Relaxed point defects in MgGaAlO4 (P4122)

Each is one defect in a periodic cell, named by the atoms that it adds and removes. Nearby atoms may have rearranged, and its site needn't be the most stable one. Unless it was free, the lattice is the bulk crystal's, which may come from another functional.

Ga in place of one O atom (Al16Ga17Mg16O63, charge +4, atomic moments summing to 0.6 μB), loosely relaxed in r2SCAN:
112
Lattice="5.7693 5.7693 -8.1072 5.7693 -5.7693 -8.1072 -5.7693 5.7693 -8.1072" pbc="T T T"
O 4.255 2.987 -20.364
Al 2.887 4.25 -20.255
Mg 5.795 4.273 -20.258
O 4.303 5.797 -20.219
O 7.334 2.994 -20.145
Ga 3.071 7.187 -19.776
O 2.802 4.291 -18.386
O 5.912 1.536 -18.295
O 2.802 1.541 -18.155
Al 7.235 2.87 -18.247
O 5.927 4.284 -18.228
O 8.592 1.524 -18.131
Mg 1.361 5.739 -18.102
Al 1.37 8.677 -18.118
O 2.672 7.296 -18.031
Ga 4.323 4.35 -17.253
O 4.255 0.098 -16.309
Al 2.917 1.44 -16.291
Mg 5.758 1.442 -16.291
Al 8.684 1.43 -16.253
O 1.538 2.808 -16.339
O 7.326 2.799 -16.33
O 1.511 8.582 -16.271
O 1.547 0.118 -16.19
O 7.319 0.114 -16.192
O 10.035 0.122 -16.235
Mg 0.027 1.435 -16.241
O 4.282 5.917 -16.247
Mg -0.004 7.206 -16.153
Al 2.89 7.205 -16.17
O 4.254 2.832 -16.15
O 1.526 5.888 -16.124
Ga 1.468 4.3 -15.188
O 3.047 1.529 -14.406
Mg 4.325 -0.034 -14.257
O 5.575 1.519 -14.28
O 8.769 1.513 -14.291
Al 4.338 2.917 -14.25
O 2.998 7.302 -14.289
Mg 10.13 -0.034 -14.247
Al -1.401 2.896 -14.231
O -0.096 4.21 -14.164
O 5.692 4.211 -14.19
Mg -1.411 5.766 -14.159
Mg 4.366 5.776 -14.186
Al -1.415 8.65 -14.163
O -0.101 10.016 -14.167
O -0.083 1.514 -14.131
O 2.974 4.226 -14.05
O -0.108 7.299 -14.12
O 2.96 -1.5 -14.026
O 8.751 -1.507 -14.025
Ga 1.613 1.474 -13.371
Ga 7.11 1.479 -13.434
Ga 1.489 7.23 -13.17
O 4.285 -2.796 -12.279
O 4.222 2.963 -12.299
O 4.203 -0.089 -12.157
O 7.437 0.05 -12.166
O -1.452 2.791 -12.234
Mg 5.779 4.325 -12.159
Al 2.97 4.418 -12.176
O 1.563 5.632 -12.172
O 4.292 5.675 -12.16
Al 2.961 -1.502 -12.144
Mg 5.771 -1.404 -12.149
O 1.369 0.072 -12.101
O 7.414 2.832 -12.063
Al -2.887 4.409 -12.142
Mg 0.031 4.36 -12.149
O -1.503 5.623 -12.107
O 7.288 -2.763 -12.036
O 1.409 2.811 -11.979
Ga -0.133 1.404 -11.576
Ga 4.299 1.471 -11.143
Ga -1.446 7.227 -11.143
O 2.862 -1.558 -10.265
O -2.978 4.2 -10.276
O 2.877 4.287 -10.281
O 5.901 -4.235 -10.156
Al 7.201 -2.882 -10.134
O 5.883 -1.526 -10.126
O 5.838 1.54 -10.112
O 0.16 4.12 -10.114
O 5.892 4.239 -10.133
Mg 1.456 5.789 -10.142
Mg 1.612 -0.115 -10.015
O 2.764 1.537 -9.98
Al 1.65 3.02 -10.042
Ga 4.346 -1.469 -9.094
Ga -1.459 4.267 -9.141
Ga 4.363 4.318 -9.089
O 1.527 2.789 -8.221
O 1.532 0.13 -8.061
O 4.235 0.1 -8.095
O 4.269 -2.982 -7.979
Mg 0.025 1.446 -7.964
Al 2.909 1.43 -8.045
O -1.501 2.792 -7.977
O 4.237 2.812 -7.959
Ga 1.493 -1.468 -7.079
Ga -4.303 4.323 -7.07
Ga 1.475 4.32 -7.072
O 2.981 1.53 -6.163
Al -1.414 2.884 -6.056
O -0.088 4.266 -6.073
O -0.094 1.543 -6.015
O 3.004 -1.562 -5.906
Ga 1.469 1.469 -5.032
O 1.531 -0.129 -4.067
Ga -1.429 1.465 -3.04
Mg 1.442 0.006 -2.024

Ga in place of one Mg atom (Al16Ga17Mg15O64, charge +1), loosely relaxed in r2SCAN:
112
Lattice="5.7693 5.7693 -8.1072 5.7693 -5.7693 -8.1072 -5.7693 5.7693 -8.1072" pbc="T T T"
Mg 4.317 5.764 -22.277
O 4.235 2.974 -20.388
Mg 5.765 4.333 -20.263
O 4.239 5.663 -20.252
O 7.297 2.973 -20.144
Ga 4.301 7.233 -19.247
O 2.792 4.241 -18.359
O 5.876 1.532 -18.255
Al 7.195 2.888 -18.242
O 5.88 4.241 -18.222
O 2.787 1.533 -18.113
O 8.568 1.528 -18.108
O 2.794 7.301 -18.116
Ga 4.309 4.317 -17.231
O 1.477 2.776 -16.321
O 7.306 2.804 -16.335
O 1.524 8.576 -16.341
O 1.479 0.14 -16.191
O 4.222 0.108 -16.236
O 7.313 0.107 -16.195
O 10.055 0.142 -16.241
Al 2.905 1.436 -16.222
Mg 5.768 1.433 -16.216
Al 8.628 1.438 -16.211
O 1.525 5.882 -16.2
O 4.236 5.884 -16.233
Al 2.884 7.204 -16.214
O 4.228 2.803 -16.097
Ga 1.457 4.332 -15.183
Ga 1.455 10.055 -15.186
O 2.967 1.529 -14.325
O 8.748 1.532 -14.319
O 2.966 7.301 -14.311
Mg 4.335 0 -14.188
O -0.094 1.527 -14.234
O 5.659 1.531 -14.178
Al -1.448 2.899 -14.178
Al 4.341 2.889 -14.189
O -0.119 4.233 -14.206
O 5.655 4.242 -14.21
Mg -1.437 5.778 -14.187
Mg 4.333 5.775 -14.19
O -0.109 7.306 -14.171
Al -1.435 8.653 -14.185
O -0.119 10.019 -14.206
O 2.964 -1.523 -14.068
O 8.737 -1.526 -14.066
O 2.967 4.242 -14.069
Ga 1.486 1.462 -13.168
Ga 7.23 1.463 -13.174
Ga 1.462 7.234 -13.172
O 4.243 -2.799 -12.279
O -1.522 2.963 -12.293
O 4.238 2.973 -12.288
Al 2.882 -1.429 -12.162
Mg 5.767 -1.43 -12.168
Al 8.652 -1.43 -12.161
O 1.523 -0.109 -12.183
O 7.3 -0.112 -12.18
Mg -0.002 4.339 -12.157
Al 2.884 4.34 -12.164
Mg 5.769 4.333 -12.169
O 1.53 5.658 -12.179
O 4.235 -0.11 -12.145
O -1.534 5.658 -12.145
O 4.243 5.66 -12.142
O 7.287 -2.805 -12.031
O 1.523 2.97 -12.046
O 7.299 2.973 -12.044
Ga 4.303 1.465 -11.151
Ga -1.464 7.233 -11.15
Ga 4.279 7.231 -11.157
O 2.799 -1.528 -10.257
O -2.972 4.244 -10.259
O 2.8 4.247 -10.258
O 0.107 1.532 -10.153
O 5.874 1.537 -10.153
O 5.858 -4.243 -10.09
Al 7.212 -2.872 -10.147
O 5.884 -1.537 -10.118
Mg 1.432 0.004 -10.135
Mg 7.2 0.009 -10.138
Al 1.427 2.884 -10.134
Al 7.2 2.884 -10.14
O 0.111 4.241 -10.117
O 5.885 4.25 -10.119
Mg 1.43 5.77 -10.136
O 2.798 1.532 -10.013
Ga 4.308 -1.438 -9.14
Ga -1.462 4.297 -9.125
Ga 4.31 4.287 -9.138
O 1.526 2.798 -8.232
Ga 5.769 -4.343 -8.108
O 1.528 0.116 -8.093
O 4.241 0.111 -8.125
Mg -0.003 1.437 -8.109
Al 2.881 1.433 -8.11
Mg 5.767 1.44 -8.109
O 4.289 -2.995 -8.003
O -1.53 2.799 -7.985
O 4.241 2.807 -7.984
Ga 1.456 -1.451 -7.095
Ga 1.457 4.297 -7.093
O 2.969 1.532 -6.207
O -0.112 1.533 -6.065
Al -1.432 2.885 -6.083
O -0.115 4.241 -6.1
O 2.972 -1.528 -5.966
Ga 1.463 1.463 -5.077
Al 2.883 -1.43 -4.057
O 1.526 -0.107 -4.072
Mg 1.449 -0.005 -2.047

Al in place of one O atom (Al17Ga16Mg16O63, charge +1), loosely relaxed in r2SCAN:
112
Lattice="5.7693 5.7693 -8.1072 5.7693 -5.7693 -8.1072 -5.7693 5.7693 -8.1072" pbc="T T T"
O 4.143 5.452 -20.366
Mg 5.76 4.306 -20.273
O 7.3 2.987 -20.136
Ga 4.062 6.65 -19.001
O 2.798 4.248 -18.357
O 5.88 1.535 -18.251
Al 7.206 2.893 -18.232
O 5.881 4.277 -18.219
O 2.793 1.519 -18.105
O 8.567 1.523 -18.111
O 2.586 7.222 -18.032
Ga 4.313 4.275 -17.204
O 1.529 2.78 -16.333
O 7.296 2.797 -16.335
O 4.269 5.909 -16.282
O 1.517 8.578 -16.306
O 1.532 0.102 -16.189
O 4.242 0.122 -16.217
O 7.288 0.098 -16.205
O 10.003 0.099 -16.22
Al 2.88 1.425 -16.213
Mg 5.776 1.438 -16.202
Al 8.654 1.431 -16.205
O 1.523 5.86 -16.162
Mg 0.015 7.189 -16.193
Al 2.85 7.197 -16.195
O 4.245 2.79 -16.082
Ga 1.483 4.288 -15.216
Ga 7.24 4.296 -15.196
Ga 1.456 10.074 -15.185
O 2.982 1.523 -14.316
O 8.747 1.523 -14.295
O -0.1 4.268 -14.273
O 2.992 7.297 -14.318
Mg 4.341 -0.005 -14.181
Mg 10.086 -0.026 -14.193
O -0.121 1.515 -14.178
O 5.665 1.527 -14.154
Al -1.411 2.892 -14.181
Al 4.347 2.881 -14.184
O 5.662 4.234 -14.21
Mg 4.361 5.772 -14.204
Al -1.416 8.633 -14.171
O -0.107 9.996 -14.195
O 2.967 -1.53 -14.058
O 2.981 4.244 -14.066
O -0.09 7.279 -14.149
Ga 1.47 1.429 -13.24
Ga 7.248 1.445 -13.154
Ga 1.494 7.283 -13.187
O 4.213 2.964 -12.283
O -1.37 3.137 -12.307
Mg 0.044 4.615 -12.341
O -1.538 8.688 -12.286
Mg 5.75 -1.464 -12.156
Al 8.601 -1.536 -12.201
Al 2.885 -1.435 -12.153
O 1.517 -0.088 -12.161
O 4.236 -0.129 -12.154
O 7.271 -0.147 -12.17
Al -2.857 4.338 -12.154
Mg 5.787 4.319 -12.166
Al 2.91 4.364 -12.179
O -1.555 5.718 -12.164
O 1.6 5.714 -12.164
O 4.264 5.651 -12.152
O 1.401 2.989 -12.106
O 7.273 -2.838 -12.027
O 7.327 2.955 -12.031
Ga 4.367 1.437 -11.185
Ga -1.474 7.241 -11.129
Ga 4.304 7.22 -11.142
Al -0.189 2.528 -11.024
O 2.8 -1.524 -10.251
O -2.985 4.223 -10.257
O 2.845 4.255 -10.253
O -0.019 4.228 -10.221
O 5.874 -4.264 -10.142
Al 7.186 -2.911 -10.122
O 5.852 -1.575 -10.112
Mg 1.49 0.045 -10.128
Mg 7.099 -0.049 -10.1
O 5.855 1.524 -10.137
Al 7.178 2.863 -10.124
O 5.883 4.226 -10.121
Mg 1.427 5.77 -10.126
O 2.983 1.48 -9.94
Al 1.817 2.84 -9.897
Ga 4.294 -1.488 -9.101
Ga -1.538 4.339 -9.089
Ga 4.37 4.298 -9.073
Mg 5.763 -4.348 -8.106
O 1.547 0.117 -8.087
O 4.268 0.073 -8.09
Mg 0.061 1.492 -8.095
O 1.647 2.818 -8.109
O 4.238 -2.991 -7.978
Al 2.951 1.372 -8.031
O -1.517 2.797 -8.011
O 4.286 2.78 -7.956
Ga 1.465 4.337 -7.041
O 2.99 1.491 -6.177
Mg 4.317 -0.008 -6.092
O -0.097 1.534 -6.072
Al -1.428 2.881 -6.08
O -0.123 4.234 -6.094
O 2.971 -1.543 -5.953
O 2.955 4.185 -5.968
Ga 1.467 1.429 -5.065
O -1.537 2.955 -4.177
O 1.531 -0.13 -4.065
Mg 1.431 -0.013 -2.028

Al in place of one O atom (Al17Ga16Mg16O63, charge +3), loosely relaxed in r2SCAN:
112
Lattice="5.7693 5.7693 -8.1072 5.7693 -5.7693 -8.1072 -5.7693 5.7693 -8.1072" pbc="T T T"
O 4.241 2.993 -20.392
Mg 5.782 4.279 -20.293
Al 2.9 4.366 -20.269
O 4.336 5.748 -20.307
O 7.314 2.952 -20.155
O 2.836 4.278 -18.365
O 5.887 1.53 -18.277
Al 7.224 2.859 -18.26
Al 1.452 2.897 -18.238
O 5.899 4.248 -18.239
O 2.822 1.545 -18.116
O 8.582 1.51 -18.142
Ga 4.46 6.93 -18.111
O 2.687 7.29 -17.993
Ga 4.327 4.196 -17.25
O 7.311 2.799 -16.361
O 4.287 5.925 -16.366
O 4.277 0.096 -16.251
O 10.032 0.122 -16.275
Al 8.666 1.427 -16.254
O 1.556 2.797 -16.317
O 1.477 8.601 -16.3
O 1.546 0.139 -16.163
O 7.324 0.095 -16.228
Mg 0.023 1.446 -16.227
Al 2.926 1.42 -16.25
Mg 5.804 1.422 -16.216
O 4.281 2.781 -16.087
O 1.509 5.885 -16.145
Al 2.744 7.256 -16.105
Ga 1.453 4.3 -15.195
Ga 7.205 4.305 -15.236
O 3.078 1.519 -14.357
Mg 10.064 -0.062 -14.299
O 8.775 1.543 -14.348
O 2.977 7.293 -14.283
Mg 4.411 -0.014 -14.209
O 5.712 1.546 -14.161
Al 4.392 2.888 -14.193
O -0.131 4.235 -14.232
O 5.643 4.268 -14.225
Mg 4.341 5.784 -14.183
O -0.124 7.302 -14.166
O -0.12 10.009 -14.215
O 2.983 -1.518 -14.067
O 8.737 -1.522 -14.068
O -0.088 1.475 -14.015
O 2.966 4.24 -14.046
Ga 1.702 1.336 -13.249
Ga 7.291 1.477 -13.155
Ga 1.439 7.221 -13.168
O -1.544 3.016 -12.405
O 4.264 -2.772 -12.271
O 4.174 2.988 -12.289
Al 2.914 -1.463 -12.162
Mg 5.798 -1.412 -12.156
O 1.513 -0.138 -12.159
O 4.224 -0.091 -12.158
O 7.338 -0.096 -12.17
Al -0.575 1.57 -12.236
Mg -0.024 4.371 -12.186
Mg 5.809 4.353 -12.17
Al 3.012 4.492 -12.179
O 1.543 5.606 -12.196
O -1.528 5.667 -12.15
O 4.309 5.718 -12.152
O 7.32 -2.771 -12.02
O 7.304 2.985 -12.036
O 1.103 2.582 -11.928
Ga 4.312 1.47 -11.153
Ga -1.462 7.239 -11.162
O 2.83 -1.557 -10.268
O -2.958 4.231 -10.252
O 2.82 4.247 -10.338
Mg 1.424 5.778 -10.151
O 5.911 -4.222 -10.143
O 5.903 -1.52 -10.112
Mg 1.528 -0.086 -10.11
Mg 7.184 0.005 -10.118
O 5.854 1.545 -10.144
Al 7.19 2.898 -10.132
Al 1.546 2.979 -10.108
O 0.129 4.167 -10.132
O 5.889 4.252 -10.132
Mg -4.318 5.776 -10.126
O 2.734 1.533 -10.033
Ga 4.335 -1.452 -9.14
Ga -1.46 4.3 -9.132
Ga 4.343 4.309 -9.135
O 1.515 2.802 -8.262
O 1.507 0.132 -8.12
O 4.217 0.116 -8.141
Al 2.897 1.431 -8.109
Mg 5.735 1.441 -8.11
O 4.269 -2.974 -8.019
O -1.507 2.743 -8.008
O 4.212 2.809 -8.004
Mg 0.12 1.478 -7.843
Ga -4.312 4.327 -7.08
Ga 1.472 4.327 -7.088
Al 4.232 -2.763 -6.196
O 2.947 1.546 -6.215
Mg 4.316 0.028 -6.082
Al 4.328 2.885 -6.083
O -0.094 4.218 -6.106
O 2.924 -1.473 -5.998
O -0.116 1.532 -5.963
Al -1.428 2.894 -6.035
Ga 1.496 1.479 -5
Al 2.88 -1.423 -4.052
O 1.551 -0.103 -4.05
Ga -1.42 1.508 -3.022

Al in place of one O atom (Al17Ga16Mg16O63, charge +5), loosely relaxed in r2SCAN:
112
Lattice="5.7693 5.7693 -8.1072 5.7693 -5.7693 -8.1072 -5.7693 5.7693 -8.1072" pbc="T T T"
Mg 4.475 5.718 -22.271
Mg 5.825 4.283 -20.267
Al 3.022 4.214 -20.191
O 4.286 5.613 -20.216
O 7.345 2.94 -20.146
Ga 4.314 7.194 -19.274
O 2.798 4.24 -18.37
Al 7.223 2.863 -18.251
O 5.905 1.486 -18.241
O 5.901 4.211 -18.202
O 2.807 1.498 -18.113
O 8.579 1.495 -18.105
O 2.82 7.332 -18.124
Ga 4.305 4.279 -17.251
O 1.489 2.79 -16.357
O 1.602 8.567 -16.368
Al 8.705 1.47 -16.252
Mg 5.745 1.565 -16.253
O 7.323 2.773 -16.332
O 4.19 5.862 -16.258
O 1.577 0.083 -16.216
O 9.949 0.081 -16.204
Al 2.818 1.478 -16.237
O 1.493 5.84 -16.241
Al 2.797 7.084 -16.235
Mg 0.02 7.182 -16.223
O 7.164 -0.045 -16.126
O 4.202 2.775 -16.115
Ga 1.447 4.286 -15.228
Ga 7.23 4.304 -15.216
O 2.953 1.522 -14.358
O 2.979 7.31 -14.383
Ga 7.517 -0.503 -14.309
O 8.576 1.316 -14.33
O -0.131 1.515 -14.184
O 5.628 1.518 -14.213
Al -1.377 2.897 -14.193
Al 4.291 2.909 -14.214
O -0.108 4.226 -14.218
O 5.648 4.226 -14.239
Mg -1.401 5.745 -14.174
Mg 4.328 5.765 -14.204
O -0.09 7.264 -14.2
Al -1.385 8.607 -14.195
O -0.043 9.951 -14.21
Mg 4.247 0.061 -14.099
O 2.955 4.25 -14.098
O 8.897 -1.57 -13.965
Ga 1.453 1.416 -13.231
Ga 1.469 7.222 -13.191
Ga 7.118 1.678 -13.129
O 7.288 -0.096 -12.379
O -1.546 2.951 -12.279
O 4.208 2.961 -12.301
O -1.45 8.664 -12.264
O 1.558 -0.116 -12.181
Mg -0.007 4.336 -12.242
Al 2.872 4.351 -12.219
Mg 5.713 4.388 -12.164
O 1.505 5.637 -12.189
O 4.196 5.674 -12.174
O 7.326 -2.784 -12.062
Al 2.903 -1.453 -12.147
Mg 5.759 -1.468 -12.119
O 4.251 -0.116 -12.117
O 1.488 2.967 -12.136
O -1.53 5.601 -12.107
O 7.224 3.054 -12.028
Ga 4.308 7.224 -11.16
Ga 4.298 1.473 -11.146
Ga -1.446 7.188 -11.127
Al 1.465 2.799 -10.377
O -3.145 4.272 -10.367
O 2.725 4.185 -10.259
O 5.856 -4.226 -10.153
O 2.822 -1.553 -10.249
Mg 7.204 -0.014 -10.167
O 5.881 1.513 -10.175
Mg 1.487 5.787 -10.197
Al 7.193 -2.895 -10.146
O 5.902 -1.538 -10.143
Mg 1.447 -0.041 -10.143
O 0.148 1.549 -10.126
Al 7.104 2.898 -10.143
O 5.801 4.242 -10.108
O 2.759 1.558 -9.934
O 0.172 4.162 -9.815
Ga -1.762 4.186 -9.34
Ga 4.346 -1.538 -9.142
Ga 4.244 4.282 -9.103
O -1.386 5.7 -8.169
Mg 5.763 -4.378 -8.123
O 4.325 0.012 -8.127
O 1.552 0.15 -8.096
Al 3.049 1.226 -8.106
Mg -0.071 1.274 -8.14
O 4.243 -3.01 -7.951
O 4.179 2.746 -8.003
O -1.221 2.997 -7.983
Al 0.024 4.546 -7.973
Ga -4.265 4.288 -7.094
O 2.974 1.502 -6.256
O 0.026 4.357 -6.19
O -0.096 1.576 -6.141
Al -1.462 2.837 -6.05
O 2.965 -1.59 -5.976
O -2.734 4.235 -5.968
Ga 1.47 1.494 -5.112
O -1.491 2.964 -4.201
Al 2.824 -1.394 -4.124
O 1.494 -0.078 -4.13
Mg 1.354 0.031 -2.071

Al in place of one O atom (Al17Ga16Mg16O63, charge -1), loosely relaxed in r2SCAN:
112
Lattice="5.7693 5.7693 -8.1072 5.7693 -5.7693 -8.1072 -5.7693 5.7693 -8.1072" pbc="T T T"
Mg 5.72 4.375 -20.265
O 4.184 5.672 -20.269
O 7.258 2.997 -20.142
O 2.77 4.251 -18.381
O 5.866 1.53 -18.272
Al 7.189 2.895 -18.25
O 5.881 4.278 -18.22
O 2.762 1.547 -18.122
O 8.563 1.544 -18.137
O 2.697 7.307 -18.08
Ga 4.278 4.295 -17.276
O 7.282 2.794 -16.362
O 1.482 2.841 -16.345
O 1.545 8.603 -16.313
O 1.497 0.142 -16.21
O 10.004 0.134 -16.223
O 7.282 0.187 -16.217
Al 8.621 1.423 -16.219
Al 2.82 1.546 -16.186
Mg 5.762 1.454 -16.218
O 4.195 5.76 -16.183
O 1.513 5.887 -16.184
Mg 0.022 7.228 -16.201
Al 2.892 7.165 -16.214
O 4.136 0.347 -16.144
O 4.217 2.856 -16.097
Ga 1.454 4.335 -15.191
Ga 1.432 10.1 -15.197
Ga 7.265 4.179 -15.138
O 2.938 1.575 -14.306
O 8.72 1.556 -14.328
O 2.924 7.287 -14.273
Mg 4.318 0.01 -14.198
Mg 10.046 0.009 -14.174
O -0.134 1.53 -14.187
O 5.65 1.556 -14.177
Al -1.447 2.89 -14.167
Al 4.343 2.903 -14.211
O -0.1 4.238 -14.196
O 5.653 4.274 -14.227
Mg -1.419 5.77 -14.16
O -0.144 7.325 -14.161
O -0.14 10.027 -14.216
O 8.726 -1.515 -14.051
O 2.969 4.255 -14.074
Mg 4.248 5.772 -14.13
Ga 1.439 1.419 -13.222
Ga 7.234 1.444 -13.189
Ga 1.425 7.251 -13.16
O 4.199 -2.792 -12.269
O -1.572 3.021 -12.33
O 4.295 2.995 -12.332
O -1.55 8.737 -12.279
Al 2.866 -1.424 -12.17
Mg 5.748 -1.428 -12.186
Al 8.629 -1.391 -12.197
O 4.223 -0.112 -12.181
O 7.253 -0.099 -12.171
Mg 0.029 4.279 -12.174
Al 2.93 4.379 -12.214
Mg 5.785 4.352 -12.178
O 1.553 5.659 -12.198
O 1.507 -0.092 -12.143
O 1.669 2.902 -12.137
O 7.257 2.961 -12.08
O -1.516 5.656 -12.103
O 4.255 5.673 -12.15
O 7.283 -2.774 -12.032
Ga 4.459 1.461 -11.261
Ga 4.281 7.245 -11.163
Ga -1.48 7.252 -11.15
Ga -1.378 1.499 -11.033
O -3.218 4.338 -10.356
O 2.794 -1.516 -10.266
Al 1.884 2.861 -10.348
O 0.555 4.075 -10.319
O 2.996 4.259 -10.316
O 5.839 -4.194 -10.152
Al 7.177 -2.851 -10.152
O 5.862 -1.508 -10.136
Mg 1.46 0.029 -10.099
Mg 7.2 0.018 -10.137
O 3.048 1.478 -10.069
O 5.898 1.543 -10.138
Al 7.185 2.89 -10.144
O 5.842 4.24 -10.119
Mg 1.482 5.759 -10.125
O 0.974 1.846 -9.206
Al -0.356 3.056 -9.198
Ga -1.819 4.723 -9.187
Ga 4.3 -1.472 -9.13
Ga 4.352 4.318 -9.055
Al 2.954 1.301 -8.153
Mg 5.732 -4.31 -8.106
O 4.319 0.082 -8.103
O 4.217 -2.959 -7.982
O 1.683 -0.076 -8.04
O 4.197 2.773 -7.988
Mg 0.079 0.975 -7.766
O -1.377 2.439 -7.841
Ga 1.373 4.158 -7.259
O 2.949 1.516 -6.25
Al -1.417 2.865 -6.052
Al 4.277 2.918 -6.083
O 2.987 -1.509 -5.952
O -2.839 4.244 -5.97
O -0.201 4.252 -6.04
O -0.119 1.459 -5.904
Ga 1.5 1.5 -5.041
Al 2.864 -1.436 -4.07
O 1.523 -0.086 -4.109
Mg 1.319 0.054 -2.069

Al in place of one O atom (Al17Ga16Mg16O63, charge -3), loosely relaxed in r2SCAN:
112
Lattice="5.7693 5.7693 -8.1072 5.7693 -5.7693 -8.1072 -5.7693 5.7693 -8.1072" pbc="T T T"
O 4.182 5.607 -20.272
Mg 5.712 4.317 -20.229
O 7.299 3.019 -20.141
O 2.751 4.271 -18.362
O 6.037 1.634 -18.25
Al 7.237 2.934 -18.225
O 5.902 4.321 -18.191
O 8.615 1.556 -18.116
O 2.684 7.292 -18.076
O 2.596 1.63 -18.028
Ga 4.276 4.293 -17.283
O 7.31 2.809 -16.335
O 1.433 2.859 -16.284
O 1.545 8.597 -16.309
O 1.456 0.134 -16.168
O 10.001 0.111 -16.201
O 7.285 0.165 -16.207
Al 8.619 1.406 -16.209
Al 2.795 1.535 -16.176
Mg 5.744 1.45 -16.243
O 4.204 5.772 -16.182
O 1.516 5.889 -16.179
Mg 0.041 7.241 -16.204
Al 2.893 7.176 -16.214
O 4.208 2.872 -16.087
O 4.109 0.35 -16.043
Ga 7.23 4.214 -15.156
Ga 1.462 4.34 -15.177
O 8.727 1.508 -14.33
O 2.921 1.599 -14.277
O 2.927 7.291 -14.259
Mg 4.325 0.01 -14.188
Mg 10.051 -0.042 -14.16
O -0.152 1.498 -14.175
O 5.651 1.563 -14.175
Al 4.336 2.901 -14.211
O -0.1 4.2 -14.224
O 5.639 4.279 -14.219
O -0.117 7.301 -14.184
O -0.113 9.989 -14.185
O 2.946 -1.524 -14.055
O 2.977 4.269 -14.063
Mg 4.263 5.781 -14.136
Al -1.465 8.638 -14.123
Ga 1.419 1.423 -13.211
Ga 7.235 1.429 -13.197
Ga 1.421 7.264 -13.144
O -1.593 2.977 -12.369
O -1.541 5.575 -12.371
O 4.213 -2.782 -12.265
O 4.292 3 -12.323
Al 8.649 -1.464 -12.17
Al 2.868 -1.414 -12.169
Mg 5.76 -1.429 -12.19
O 4.229 -0.1 -12.163
O 7.263 -0.115 -12.174
Mg -0.002 4.291 -12.2
Mg 5.79 4.348 -12.168
Al 2.923 4.379 -12.205
O 1.559 5.664 -12.206
O 4.257 5.671 -12.154
O -1.543 8.635 -12.219
O 1.508 -0.092 -12.134
O 1.674 2.903 -12.13
O 7.242 2.943 -12.103
O 7.261 -2.778 -12.02
Ga 4.441 1.479 -11.237
Ga 4.293 7.243 -11.168
Ga -1.391 1.48 -11.066
Ga -1.444 6.962 -10.992
O 0.577 4.103 -10.35
O -3.213 4.3 -10.4
O 2.803 -1.486 -10.253
Al 1.842 2.884 -10.322
O 3.006 4.259 -10.309
O 5.807 -4.203 -10.133
Al 7.148 -2.848 -10.115
O 5.853 -1.501 -10.133
Mg 7.198 0.023 -10.143
Mg 1.436 0.071 -10.097
O 5.895 1.551 -10.137
Al 7.217 2.903 -10.147
O 5.847 4.241 -10.115
Mg 1.478 5.798 -10.135
O 3.021 1.51 -10.032
Ga -1.614 5.083 -9.518
O 0.82 1.849 -9.332
Al -0.497 3.149 -9.249
Ga 4.304 -1.49 -9.119
Ga 4.362 4.309 -9.046
Mg 5.728 -4.328 -8.095
O 4.322 0.088 -8.134
Al 2.972 1.335 -8.13
O 4.221 -2.979 -7.982
O 1.666 -0.009 -8.036
O 4.232 2.769 -7.968
Mg 0.063 1.065 -7.794
O -1.403 2.465 -7.84
Ga 1.387 4.119 -7.279
Ga -4.306 4.326 -7.089
O 2.964 1.501 -6.256
Al 4.309 -2.906 -6.071
Mg 4.357 -0.041 -6.14
Al -1.416 2.88 -6.06
O 2.957 -1.56 -6.013
O -0.176 4.249 -6.042
O -0.105 1.472 -5.906
O 2.971 4.198 -5.924
Ga 1.527 1.496 -5.03
Al 2.871 -1.44 -4.109
O 1.507 -0.091 -4.119
Mg 1.359 0.052 -2.049
